Relaxed surfaces of CaTi2N3 (P-3m1)

Miller indices refer to the conventional cell with roughly a = 3.1 Å, c = 7.8 Å. A slab's termination, or an adsorbate's site, needn't be the most stable one. Unless it was free, the lattice is the bulk crystal's, which may come from another functional.

A (01-12) slab (4 Ca, 12 N and 8 Ti atoms), relaxed in r2SCAN:
24
Lattice="3.0697 0 0 0 9.5281 0 0 0 21.9725" pbc="T T F"
N 1.535 1.921 7.542
Ca 0 9.453 7.467
Ti 0 3.217 7.804
N 1.535 4.784 7.776
N 1.535 7.622 7.765
Ti 0 6.269 7.943
N 0 3.298 9.736
Ca 1.535 1.434 9.862
Ti 1.535 4.75 9.922
N 0 6.237 9.904
Ti 1.535 7.777 9.936
N 0 9.185 9.955
N 1.535 4.793 12.017
Ti 0 6.202 12.036
Ca 0 3.016 12.111
N 1.535 7.741 12.069
Ti 0 9.229 12.05
N 1.535 1.152 12.236
Ti 1.535 7.709 14.03
Ti 1.535 1.233 14.169
N 0 6.356 14.207
N 0 9.195 14.196
N 0 2.53 14.431
Ca 1.535 4.525 14.505

A (01-12) slab with CO added as an adsorbate (1 C, 8 Ca, 24 N, 1 O and 16 Ti atoms), relaxed in r2SCAN with the first 24 atoms held:
50
Lattice="6.1394 0 0 0 9.5281 0 0 0 21.9725" pbc="T T F"
Ca 0 9.453 6.217
Ca 3.07 9.453 6.217
N 1.535 1.921 6.292
N 4.605 1.921 6.292
N 1.535 4.784 6.526
N 4.605 4.784 6.526
N 1.535 7.622 6.515
N 4.605 7.622 6.515
Ti 0 3.217 6.554
Ti 3.07 3.217 6.554
Ti 0 6.269 6.693
Ti 3.07 6.269 6.693
N 0 3.298 8.486
N 3.07 3.298 8.486
Ca 1.535 1.434 8.612
Ca 4.605 1.434 8.612
Ti 1.535 4.75 8.672
Ti 4.605 4.75 8.672
N 0 6.237 8.654
N 3.07 6.237 8.654
Ti 1.535 7.777 8.686
Ti 4.605 7.777 8.686
N 0 9.185 8.705
N 3.07 9.185 8.705
N 4.609 4.807 10.747
N 1.538 4.801 10.789
Ti 3.074 6.186 10.788
Ti 6.136 6.186 10.791
N 1.535 7.742 10.811
N 4.606 7.733 10.814
Ti 3.038 9.229 10.775
Ti 0.043 9.255 10.803
Ca 0.008 3.011 10.874
Ca 3.071 3.021 10.902
N 1.535 1.134 10.984
N 4.599 1.138 10.979
Ti 1.523 7.724 12.777
Ti 4.626 7.676 12.766
Ti 4.529 1.092 12.879
N 0.002 6.368 12.934
N 3.093 6.37 12.974
N 3.072 9.21 12.968
N 6.118 9.181 12.954
Ti 1.64 1.179 13.054
N 6.089 2.628 13.09
N 3.107 2.491 13.187
Ca 1.565 4.644 13.332
Ca 4.652 4.529 13.523
C 0.467 2.529 14.321
O 0.357 3.546 15.107

A (01-12) slab with CO added as an adsorbate (1 C, 8 Ca, 24 N, 1 O and 16 Ti atoms), relaxed in r2SCAN with the first 24 atoms held:
50
Lattice="6.1394 0 0 0 9.5281 0 0 0 21.9725" pbc="T T F"
Ca 0 9.453 6.217
Ca 3.07 9.453 6.217
N 1.535 1.921 6.292
N 4.605 1.921 6.292
N 1.535 4.784 6.526
N 4.605 4.784 6.526
N 1.535 7.622 6.515
N 4.605 7.622 6.515
Ti 0 3.217 6.554
Ti 3.07 3.217 6.554
Ti 0 6.269 6.693
Ti 3.07 6.269 6.693
N 0 3.298 8.486
N 3.07 3.298 8.486
Ca 1.535 1.434 8.612
Ca 4.605 1.434 8.612
Ti 1.535 4.75 8.672
Ti 4.605 4.75 8.672
N 0 6.237 8.654
N 3.07 6.237 8.654
Ti 1.535 7.777 8.686
Ti 4.605 7.777 8.686
N 0 9.185 8.705
N 3.07 9.185 8.705
N 1.533 4.806 10.731
N 4.596 4.792 10.754
Ti 0.028 6.195 10.79
Ti 3.091 6.198 10.806
N 1.543 7.743 10.816
N 4.602 7.737 10.837
Ti 3.073 9.228 10.779
Ti 6.122 9.213 10.814
Ca 3.056 3.03 10.896
Ca 6.136 3.03 10.876
N 4.593 1.149 10.988
N 1.534 1.155 10.986
N 0.015 6.227 12.825
Ti 1.629 7.766 12.787
Ti 1.497 1.222 12.913
Ti 4.607 1.202 12.92
Ti 4.559 7.725 12.907
N 0.011 9.212 12.931
N 3.037 6.339 12.956
N 3.076 9.165 12.958
N 3.052 2.503 13.224
N 6.126 2.507 13.174
Ca 4.558 4.375 13.419
Ca 1.493 4.439 13.544
C 5.798 6.47 14.115
O 6.009 5.53 14.986

A (01-12) slab with CO added as an adsorbate (1 C, 8 Ca, 24 N, 1 O and 16 Ti atoms), relaxed in r2SCAN with the first 24 atoms held:
50
Lattice="6.1394 0 0 0 9.5281 0 0 0 21.9725" pbc="T T F"
Ca 0 9.453 6.217
Ca 3.07 9.453 6.217
N 1.535 1.921 6.292
N 4.605 1.921 6.292
N 1.535 4.784 6.526
N 4.605 4.784 6.526
N 1.535 7.622 6.515
N 4.605 7.622 6.515
Ti 0 3.217 6.554
Ti 3.07 3.217 6.554
Ti 0 6.269 6.693
Ti 3.07 6.269 6.693
N 0 3.298 8.486
N 3.07 3.298 8.486
Ca 1.535 1.434 8.612
Ca 4.605 1.434 8.612
Ti 1.535 4.75 8.672
Ti 4.605 4.75 8.672
N 0 6.237 8.654
N 3.07 6.237 8.654
Ti 1.535 7.777 8.686
Ti 4.605 7.777 8.686
N 0 9.185 8.705
N 3.07 9.185 8.705
N 4.605 4.791 10.745
N 1.535 4.798 10.773
Ti 0.019 6.212 10.809
Ti 3.053 6.211 10.808
N 1.535 7.736 10.797
N 4.606 7.737 10.818
Ti 0.023 9.219 10.82
Ti 3.048 9.219 10.819
Ca 0.001 3.016 10.86
Ca 3.07 3.016 10.86
N 1.535 1.148 10.988
N 4.605 1.153 10.979
Ti 4.606 7.689 12.775
Ti 4.605 1.203 12.899
Ti 1.536 1.269 12.933
N 3.098 6.333 12.939
N 6.112 6.331 12.94
Ti 1.537 7.727 12.857
N 3.097 9.209 12.94
N 6.112 9.209 12.942
N 0.012 2.534 13.177
N 3.058 2.535 13.177
Ca 4.605 4.505 13.248
Ca 1.535 4.53 13.268
C 1.55 7.769 15.041
O 1.558 7.791 16.18
